Relaxed point defects in Te2MoSGa (R3m)

Each is one defect in a periodic cell, named by the atoms that it adds and removes. Nearby atoms may have rearranged, and its site needn't be the most stable one. Unless it was free, the lattice is the bulk crystal's, which may come from another functional.

S in place of one Mo atom (Ga18Mo17S19Te36, charge -2), loosely relaxed in r2SCAN+rVV10:
90
Lattice="-5.3335 -9.238 0 5.3335 -9.238 0 1.7778 1.0264 22.0811" pbc="T T T"
Te 1.764 -15.406 0.086
Te -0.016 -12.328 0.087
Te 3.544 -12.329 0.087
Te 1.763 -9.251 0.084
Te 5.316 -9.251 0.09
Te -1.793 -9.249 0.082
Te -0.016 -6.165 0.091
Te 3.538 -6.168 0.088
Te 1.76 -3.089 0.086
Mo -0.016 -14.376 1.872
Mo -1.797 -11.296 1.868
Mo 1.767 -11.298 1.87
Mo -3.569 -8.216 1.872
Mo -0.017 -8.22 1.868
Mo 3.534 -8.216 1.873
Mo -1.796 -5.133 1.877
Mo 1.764 -5.131 1.876
Mo -0.015 -2.063 1.879
Te 1.762 -15.409 3.67
Te -0.014 -12.327 3.668
Te 3.546 -12.323 3.68
Te -1.791 -9.249 3.667
Te 1.762 -9.25 3.667
Te 5.319 -9.247 3.671
Te -0.013 -6.171 3.666
Te 3.545 -6.17 3.67
Te 1.765 -3.083 3.68
Te -3.423 -8.257 7.09
Te 3.42 -8.257 7.093
Te -0.002 -8.194 7.126
Te -1.76 -5.133 7.122
Te 1.768 -5.134 7.122
Te 0.008 -2.084 7.106
Te 0.006 -14.404 7.17
Te -1.774 -11.32 7.16
Te 1.799 -11.314 7.167
Mo 1.876 -15.441 8.941
Mo 3.561 -12.383 8.933
Mo 0.014 -12.333 8.936
Mo -1.71 -9.25 8.937
Mo 1.717 -9.239 8.938
S 5.328 -8.098 8.94
Mo 3.474 -6.208 8.938
Mo 0.003 -6.147 8.935
Mo 1.809 -3.138 8.929
Te 0.008 -14.398 10.705
Te -1.773 -11.319 10.703
Te 1.806 -11.315 10.703
Te 0 -8.188 10.748
Te 1.769 -5.123 10.741
Te 0.014 -2.072 10.728
Te -3.415 -8.249 10.796
Te 3.41 -8.237 10.797
Te -1.751 -5.126 10.75
S 3.561 -12.323 14.041
S 5.341 -9.239 14.046
S 1.791 -3.087 14.04
S 1.783 -15.402 14.056
S 0.009 -12.326 14.054
S -1.771 -9.245 14.058
S 1.786 -9.244 14.056
S 0.008 -6.164 14.062
S 3.566 -6.164 14.055
Ga 0.008 -14.375 15.136
Ga -1.771 -11.302 15.134
Ga 1.789 -11.301 15.134
Ga -3.55 -8.216 15.134
Ga 0.008 -8.218 15.138
Ga 3.565 -8.216 15.134
Ga -1.772 -5.132 15.132
Ga 1.788 -5.133 15.133
Ga 0.011 -2.061 15.109
Ga 0.007 -2.07 17.548
Ga 0.005 -14.386 17.571
Ga -1.77 -11.308 17.567
Ga 1.783 -11.307 17.568
Ga -3.548 -8.225 17.567
Ga 0.006 -8.226 17.57
Ga 3.558 -8.224 17.567
Ga -1.775 -5.146 17.566
Ga 1.786 -5.147 17.566
S 5.338 -9.257 18.65
S 1.784 -15.411 18.663
S 0.006 -12.332 18.664
S 3.567 -12.328 18.656
S -1.773 -9.253 18.661
S 1.784 -9.253 18.664
S 0.005 -6.169 18.658
S 3.561 -6.173 18.664
S 1.78 -3.091 18.656

S in place of one Mo atom (Ga18Mo17S19Te36, charge +1, atomic moments summing to 0.7 μB), relaxed in r2SCAN+rVV10:
90
Lattice="-5.3335 -9.238 0 5.3335 -9.238 0 1.7778 1.0264 22.0811" pbc="T T T"
Te 5.324 -9.249 0.049
Te 1.769 -15.406 0.054
Te -0.01 -12.325 0.055
Te 3.544 -12.329 0.055
Te -1.787 -9.249 0.053
Te 1.766 -9.248 0.053
Te -0.011 -6.166 0.058
Te 3.544 -6.167 0.053
Te 1.77 -3.091 0.055
Mo -0.011 -14.374 1.843
Mo -1.789 -11.292 1.846
Mo 1.767 -11.293 1.846
Mo -3.569 -8.217 1.842
Mo -0.012 -8.216 1.846
Mo 3.546 -8.216 1.841
Mo -1.792 -5.135 1.85
Mo 1.769 -5.134 1.849
Mo -0.011 -2.057 1.841
Te 1.763 -15.411 3.632
Te -0.009 -12.328 3.631
Te 3.55 -12.321 3.634
Te -1.79 -9.245 3.632
Te 1.771 -9.245 3.63
Te 5.324 -9.25 3.631
Te -0.01 -6.168 3.629
Te 3.551 -6.172 3.632
Te 1.765 -3.083 3.634
Te -1.744 -11.303 7.13
Te 1.766 -11.301 7.13
Te -3.422 -8.269 7.149
Te 3.425 -8.263 7.144
Te 0.003 -8.183 7.128
Te -1.782 -5.194 7.056
Te 1.789 -5.192 7.063
Te 0.009 -2.175 7.142
Te 0.005 -14.388 7.171
Mo 1.86 -15.412 8.948
Mo 3.474 -12.449 8.885
Mo 0.013 -12.304 8.939
Mo 3.487 -6.179 8.947
Mo 0.001 -6.128 8.925
Mo 1.88 -3.205 8.884
Mo -1.696 -9.25 8.955
Mo 1.711 -9.246 8.955
S 5.334 -8.094 9.04
Te 0.007 -1.903 10.27
Te 0.004 -14.372 10.721
Te -1.781 -11.32 10.727
Te 1.802 -11.317 10.727
Te -3.355 -8.202 10.814
Te 0.003 -8.155 10.766
Te 3.361 -8.197 10.816
Te -1.756 -5.133 10.771
Te 1.763 -5.13 10.764
S 1.786 -15.39 14.087
S 0.009 -12.315 14.074
S 3.578 -12.306 14.073
S -1.769 -9.231 14.083
S 1.788 -9.231 14.083
S 5.344 -9.236 14.085
S 0.01 -6.153 14.085
S 3.566 -6.152 14.088
S 1.774 -3.069 14.071
Ga 0.011 -14.363 15.174
Ga -1.771 -11.291 15.156
Ga 1.791 -11.291 15.157
Ga -3.548 -8.207 15.174
Ga 0.011 -8.207 15.171
Ga 3.57 -8.208 15.175
Ga -1.767 -5.122 15.166
Ga 1.788 -5.122 15.167
Ga 0.011 -2.046 15.188
Ga 0 -14.371 17.607
Ga -1.781 -11.293 17.594
Ga 1.778 -11.293 17.594
Ga -3.556 -8.213 17.609
Ga -0.001 -8.213 17.604
Ga 3.556 -8.214 17.609
Ga -1.778 -5.131 17.602
Ga 1.777 -5.13 17.603
Ga 0 -2.054 17.623
S 1.78 -15.394 18.687
S -0.001 -12.312 18.68
S 3.55 -12.316 18.691
S -1.778 -9.241 18.684
S 1.776 -9.241 18.684
S 5.334 -9.234 18.696
S -0.001 -6.157 18.684
S 3.553 -6.157 18.687
S 1.783 -3.079 18.693

S in place of one Mo atom (Ga18Mo17S19Te36, charge -1, atomic moments summing to 0.8 μB), loosely relaxed in r2SCAN+rVV10:
90
Lattice="-5.3335 -9.238 0 5.3335 -9.238 0 1.7778 1.0264 22.0811" pbc="T T T"
Te 1.764 -15.407 0.078
Te -0.015 -12.328 0.082
Te 3.544 -12.33 0.079
Te 1.765 -9.251 0.077
Te 5.32 -9.252 0.082
Te -1.791 -9.25 0.076
Te -0.014 -6.169 0.084
Te 3.541 -6.169 0.079
Te 1.763 -3.091 0.079
Mo -0.015 -14.379 1.867
Mo -1.796 -11.295 1.866
Mo 1.768 -11.296 1.866
Mo -3.568 -8.216 1.866
Mo -0.014 -8.221 1.865
Mo 3.538 -8.216 1.867
Mo -1.796 -5.135 1.869
Mo 1.767 -5.134 1.869
Mo -0.014 -2.063 1.872
Te 1.764 -15.408 3.664
Te -0.012 -12.328 3.66
Te 3.545 -12.327 3.668
Te -1.79 -9.248 3.661
Te 1.765 -9.25 3.661
Te 5.321 -9.249 3.664
Te -0.012 -6.17 3.659
Te 3.546 -6.17 3.664
Te 1.765 -3.088 3.669
Te -3.419 -8.243 7.077
Te -0.003 -8.182 7.104
Te 3.415 -8.243 7.077
Te -1.768 -5.137 7.117
Te 1.774 -5.138 7.124
Te 0.008 -2.078 7.14
Te 0.005 -14.392 7.162
Te -1.781 -11.315 7.155
Te 1.805 -11.312 7.16
Mo 1.858 -15.441 8.933
Mo 3.573 -12.384 8.932
Mo 0.012 -12.322 8.933
Mo -1.7 -9.241 8.933
Mo 1.703 -9.233 8.935
S 5.33 -8.125 8.934
Mo 3.491 -6.21 8.932
Mo -0.001 -6.144 8.932
Mo 1.792 -3.138 8.929
Te 0.007 -14.389 10.701
Te -1.78 -11.313 10.705
Te 1.809 -11.311 10.703
Te -1.762 -5.134 10.744
Te 1.777 -5.132 10.734
Te 0.014 -2.07 10.705
Te -3.414 -8.237 10.789
Te -0.001 -8.177 10.762
Te 3.413 -8.235 10.792
S 1.785 -15.407 14.061
S 0.009 -12.328 14.058
S 3.561 -12.327 14.051
S -1.77 -9.25 14.065
S 1.786 -9.25 14.064
S 5.342 -9.245 14.057
S 0.009 -6.168 14.068
S 3.566 -6.168 14.061
S 1.79 -3.09 14.051
Ga 0.009 -14.379 15.142
Ga -1.77 -11.307 15.143
Ga 1.788 -11.307 15.143
Ga -3.548 -8.222 15.142
Ga 0.009 -8.223 15.145
Ga 3.565 -8.222 15.142
Ga -1.772 -5.137 15.141
Ga 1.79 -5.138 15.142
Ga 0.01 -2.066 15.127
Ga 0.004 -14.383 17.577
Ga -1.773 -11.306 17.577
Ga 1.782 -11.305 17.577
Ga -3.551 -8.225 17.576
Ga 0.004 -8.225 17.578
Ga 3.558 -8.224 17.576
Ga -1.775 -5.144 17.576
Ga 1.783 -5.145 17.576
Ga 0.005 -2.07 17.565
S 1.782 -15.409 18.667
S 0.005 -12.33 18.669
S 3.563 -12.328 18.665
S 5.337 -9.254 18.66
S -1.774 -9.25 18.667
S 1.782 -9.25 18.668
S 0.004 -6.169 18.665
S 3.56 -6.171 18.667
S 1.78 -3.09 18.665
